Relaxed surfaces of Ni8Zn3Ga3Sn10 (R3m)

Miller indices refer to the conventional cell with roughly a = 4.2 Å, c = 83.0 Å. A slab's termination, or an adsorbate's site, needn't be the most stable one. Unless it was free, the lattice is the bulk crystal's, which may come from another functional.

A (0001) slab (3 Ga, 8 Ni, 10 Sn and 3 Zn atoms), relaxed in r2SCAN with the first 12 atoms held:
24
Lattice="4.2174 0 0 -2.1087 3.6524 0 0 0 40.0997" pbc="T T F"
Sn 0 0 5.885
Ni 2.109 1.217 6.869
Sn 0 2.435 7.819
Zn 2.109 1.217 9.45
Ni 0 2.435 10.361
Sn 0 0 11.076
Ga 0 2.435 12.85
Ni 0 0 13.633
Sn 2.109 1.217 14.534
Zn 0 0 16.199
Ni 2.109 1.217 17.078
Sn 0 2.435 17.819
Ga 2.109 1.217 19.542
Ni 0 2.435 20.412
Sn 0 0 21.199
Sn 0 2.435 23.124
Ni 0 0 23.915
Ga 2.109 1.217 24.784
Sn 0 0 26.509
Ni 2.109 1.217 27.244
Zn 0 2.435 28.162
Sn 2.109 1.217 29.789
Ni 0 2.435 30.734
Sn 0 0 31.725

A (0001) slab with H added as an adsorbate (9 Ga, 1 H, 24 Ni, 30 Sn and 9 Zn atoms), relaxed in r2SCAN with the first 36 atoms held:
73
Lattice="0 7.3048 0 -6.3261 3.6524 0 0 0 40.0997" pbc="T T F"
Sn 0 0 5.877
Sn -2.109 3.652 5.877
Sn -4.217 7.305 5.877
Ni -4.217 2.435 6.868
Ni 0 2.435 6.868
Ni -2.109 6.087 6.868
Sn -2.109 1.217 7.815
Sn -4.217 4.87 7.815
Sn 0 4.87 7.815
Zn -4.217 2.435 9.445
Zn 0 2.435 9.445
Zn -2.109 6.087 9.445
Ni -2.109 1.217 10.36
Ni -4.217 4.87 10.36
Ni 0 4.87 10.36
Sn 0 0 11.09
Sn -2.109 3.652 11.09
Sn -4.217 7.305 11.09
Ga -2.109 1.217 12.818
Ga -4.217 4.87 12.818
Ga 0 4.87 12.818
Ni 0 0 13.679
Ni -2.109 3.652 13.679
Ni -4.217 7.305 13.679
Sn -4.217 2.435 14.479
Sn 0 2.435 14.479
Sn -2.109 6.087 14.479
Sn 0 0 16.391
Sn -2.109 3.652 16.391
Sn -4.217 7.305 16.391
Ni -4.217 2.435 17.188
Ni 0 2.435 17.188
Ni -2.109 6.087 17.188
Ga -2.109 1.217 18.054
Ga -4.217 4.87 18.054
Ga 0 4.87 18.054
Sn -0.001 2.434 19.775
Sn -2.108 6.087 19.775
Sn -4.217 9.739 19.775
Ni -4.217 4.869 20.527
Ni 0 4.869 20.527
Ni -2.109 8.521 20.527
Zn -2.107 3.65 21.382
Zn -4.217 7.305 21.379
Zn -0.002 7.303 21.382
Sn -4.217 4.864 23.062
Sn 0 4.866 23.062
Sn -2.108 8.518 23.062
Ni -2.107 3.648 23.947
Ni -4.217 7.299 23.941
Ni -0.001 7.3 23.947
Ga -4.217 9.737 24.749
Ga -6.322 6.082 24.755
Ga -2.113 6.082 24.755
Sn -2.103 3.646 26.51
Sn -4.217 7.302 26.507
Sn -0.006 7.298 26.51
Ni -6.319 6.084 27.226
Ni -2.116 6.084 27.226
Ni -4.217 9.735 27.212
Zn -4.217 4.868 28.122
Zn -0.002 4.867 28.142
Zn -2.107 8.52 28.142
Sn -4.217 2.487 29.737
Sn -6.307 6.063 29.762
Sn -2.128 6.063 29.762
Ni -6.323 8.495 30.708
Ni -2.112 8.495 30.708
Ni -4.217 4.862 30.827
Sn -2.064 3.594 31.706
Sn -0.045 7.247 31.706
Sn -4.217 7.426 31.758
H -4.217 5.441 32.243

A (0001) slab with CO added as an adsorbate (1 C, 9 Ga, 24 Ni, 1 O, 30 Sn and 9 Zn atoms), relaxed in r2SCAN with the first 36 atoms held:
74
Lattice="0 7.3048 0 -6.3261 3.6524 0 0 0 40.0997" pbc="T T F"
Sn 0 0 5.877
Sn -2.109 3.652 5.877
Sn -4.217 7.305 5.877
Ni -4.217 2.435 6.868
Ni 0 2.435 6.868
Ni -2.109 6.087 6.868
Sn -2.109 1.217 7.815
Sn -4.217 4.87 7.815
Sn 0 4.87 7.815
Zn -4.217 2.435 9.445
Zn 0 2.435 9.445
Zn -2.109 6.087 9.445
Ni -2.109 1.217 10.36
Ni -4.217 4.87 10.36
Ni 0 4.87 10.36
Sn 0 0 11.09
Sn -2.109 3.652 11.09
Sn -4.217 7.305 11.09
Ga -2.109 1.217 12.818
Ga -4.217 4.87 12.818
Ga 0 4.87 12.818
Ni 0 0 13.679
Ni -2.109 3.652 13.679
Ni -4.217 7.305 13.679
Sn -4.217 2.435 14.479
Sn 0 2.435 14.479
Sn -2.109 6.087 14.479
Sn 0 0 16.391
Sn -2.109 3.652 16.391
Sn -4.217 7.305 16.391
Ni -4.217 2.435 17.188
Ni 0 2.435 17.188
Ni -2.109 6.087 17.188
Ga -2.109 1.217 18.054
Ga -4.217 4.87 18.054
Ga 0 4.87 18.054
Sn -4.221 2.437 19.776
Sn -6.325 6.09 19.776
Sn -2.11 6.085 19.776
Ni -2.11 1.218 20.524
Ni -4.219 4.871 20.531
Ni -0.002 4.871 20.531
Zn -0.001 0.001 21.384
Zn -2.111 3.655 21.384
Zn -4.22 7.305 21.384
Sn -2.112 1.219 23.063
Sn -4.22 4.871 23.068
Sn -0.003 4.872 23.068
Ni -0.003 0.002 23.949
Ni -2.112 3.655 23.949
Ni -4.221 7.306 23.949
Ga -4.215 2.433 24.757
Ga -0.009 2.433 24.757
Ga -2.112 6.096 24.757
Sn -6.314 3.645 26.514
Sn -2.113 3.673 26.515
Sn -4.238 7.298 26.515
Ni -4.204 2.427 27.232
Ni -0.022 2.427 27.232
Ni -2.113 6.11 27.232
Zn -2.112 1.22 28.115
Zn -4.222 4.872 28.148
Zn -0.005 4.873 28.148
Sn -4.128 2.383 29.769
Sn -0.102 2.384 29.768
Sn -2.115 6.201 29.768
Ni -4.224 4.873 30.633
Ni -0.006 4.874 30.633
Ni -2.115 1.221 31.077
Sn -6.135 3.542 31.755
Sn -2.115 3.886 31.755
Sn -4.423 7.193 31.755
C -2.118 1.223 32.834
O -2.119 1.224 33.991

A (0001) slab with CO added as an adsorbate (1 C, 9 Ga, 24 Ni, 1 O, 30 Sn and 9 Zn atoms), relaxed in r2SCAN with the first 36 atoms held:
74
Lattice="0 7.3048 0 -6.3261 3.6524 0 0 0 40.0997" pbc="T T F"
Sn 0 0 5.885
Sn -2.109 3.652 5.885
Sn -4.217 7.305 5.885
Ni -2.109 1.217 6.869
Ni -4.217 4.87 6.869
Ni 0 4.87 6.869
Sn -4.217 2.435 7.819
Sn 0 2.435 7.819
Sn -2.109 6.087 7.819
Zn -2.109 1.217 9.45
Zn -4.217 4.87 9.45
Zn 0 4.87 9.45
Ni -4.217 2.435 10.361
Ni 0 2.435 10.361
Ni -2.109 6.087 10.361
Sn 0 0 11.076
Sn -2.109 3.652 11.076
Sn -4.217 7.305 11.076
Ga -4.217 2.435 12.85
Ga 0 2.435 12.85
Ga -2.109 6.087 12.85
Ni 0 0 13.633
Ni -2.109 3.652 13.633
Ni -4.217 7.305 13.633
Sn -2.109 1.217 14.534
Sn -4.217 4.87 14.534
Sn 0 4.87 14.534
Zn 0 0 16.199
Zn -2.109 3.652 16.199
Zn -4.217 7.305 16.199
Ni -2.109 1.217 17.078
Ni -4.217 4.87 17.078
Ni 0 4.87 17.078
Sn -4.217 2.435 17.819
Sn 0 2.435 17.819
Sn -2.109 6.087 17.819
Ga -2.108 1.22 19.545
Ga -4.219 4.868 19.545
Ga -6.323 8.521 19.545
Ni -4.216 2.435 20.415
Ni -6.325 6.087 20.415
Ni -2.107 6.087 20.407
Sn -2.107 3.656 21.204
Sn -4.213 7.303 21.204
Sn -0.002 7.303 21.204
Sn -4.216 2.435 23.118
Sn -6.325 6.087 23.118
Sn -2.107 6.087 23.121
Ni -6.323 3.653 23.908
Ni -2.107 3.65 23.908
Ni -4.218 7.306 23.908
Ga -4.212 4.872 24.791
Ga -0.003 4.872 24.791
Ga -2.108 8.518 24.791
Sn -2.108 3.632 26.507
Sn -6.308 3.662 26.506
Sn -4.234 7.315 26.507
Ni -4.199 4.88 27.248
Ni -0.017 4.88 27.248
Ni -2.108 8.502 27.248
Zn -2.108 6.087 28.098
Zn -4.217 2.435 28.164
Zn 0 2.435 28.164
Sn -4.113 4.93 29.782
Sn -0.107 4.931 29.781
Sn -2.109 8.401 29.781
Ni -0.001 2.434 30.645
Ni -4.218 9.739 30.645
Ni -2.11 6.087 31.125
Sn -2.109 3.426 31.768
Sn -6.13 3.765 31.768
Sn -4.418 7.419 31.768
C -2.116 6.092 32.882
O -2.119 6.092 34.038

A (0001) slab (9 Ga, 24 Ni, 30 Sn and 9 Zn atoms), relaxed in r2SCAN with the first 36 atoms held:
72
Lattice="0 7.3048 0 -6.3261 3.6524 0 0 0 40.0997" pbc="T T F"
Sn 0 0 5.885
Sn -2.109 3.652 5.885
Sn -4.217 7.305 5.885
Ni -2.109 1.217 6.869
Ni -4.217 4.87 6.869
Ni 0 4.87 6.869
Sn -4.217 2.435 7.819
Sn 0 2.435 7.819
Sn -2.109 6.087 7.819
Zn -2.109 1.217 9.45
Zn -4.217 4.87 9.45
Zn 0 4.87 9.45
Ni -4.217 2.435 10.361
Ni 0 2.435 10.361
Ni -2.109 6.087 10.361
Sn 0 0 11.076
Sn -2.109 3.652 11.076
Sn -4.217 7.305 11.076
Ga -4.217 2.435 12.85
Ga 0 2.435 12.85
Ga -2.109 6.087 12.85
Ni 0 0 13.633
Ni -2.109 3.652 13.633
Ni -4.217 7.305 13.633
Sn -2.109 1.217 14.534
Sn -4.217 4.87 14.534
Sn 0 4.87 14.534
Zn 0 0 16.199
Zn -2.109 3.652 16.199
Zn -4.217 7.305 16.199
Ni -2.109 1.217 17.078
Ni -4.217 4.87 17.078
Ni 0 4.87 17.078
Sn -4.217 2.435 17.819
Sn 0 2.435 17.819
Sn -2.109 6.087 17.819
Ga -2.109 1.218 19.543
Ga -4.217 4.87 19.543
Ga 0 4.87 19.543
Ni -4.217 2.435 20.411
Ni 0 2.435 20.411
Ni -2.109 6.087 20.41
Sn 0 0 21.202
Sn -2.109 3.653 21.202
Sn -4.217 7.305 21.202
Sn -4.217 2.435 23.114
Sn 0 2.435 23.114
Sn -2.109 6.088 23.114
Ni 0 0 23.908
Ni -2.109 3.653 23.908
Ni -4.217 7.305 23.908
Ga -2.109 1.218 24.796
Ga -4.218 4.87 24.796
Ga 0 4.87 24.796
Sn 0 0 26.502
Sn -2.109 3.653 26.503
Sn -4.217 7.305 26.502
Ni -2.109 1.219 27.248
Ni -4.218 4.87 27.248
Ni -6.325 8.522 27.248
Zn -4.217 2.435 28.17
Zn 0 2.435 28.17
Zn -2.109 6.088 28.166
Sn -2.108 1.218 29.787
Sn -4.217 4.87 29.787
Sn 0 4.87 29.787
Ni -4.217 2.435 30.737
Ni 0 2.435 30.737
Ni -2.108 6.088 30.741
Sn 0 0 31.74
Sn -2.108 3.654 31.74
Sn -4.216 7.305 31.74
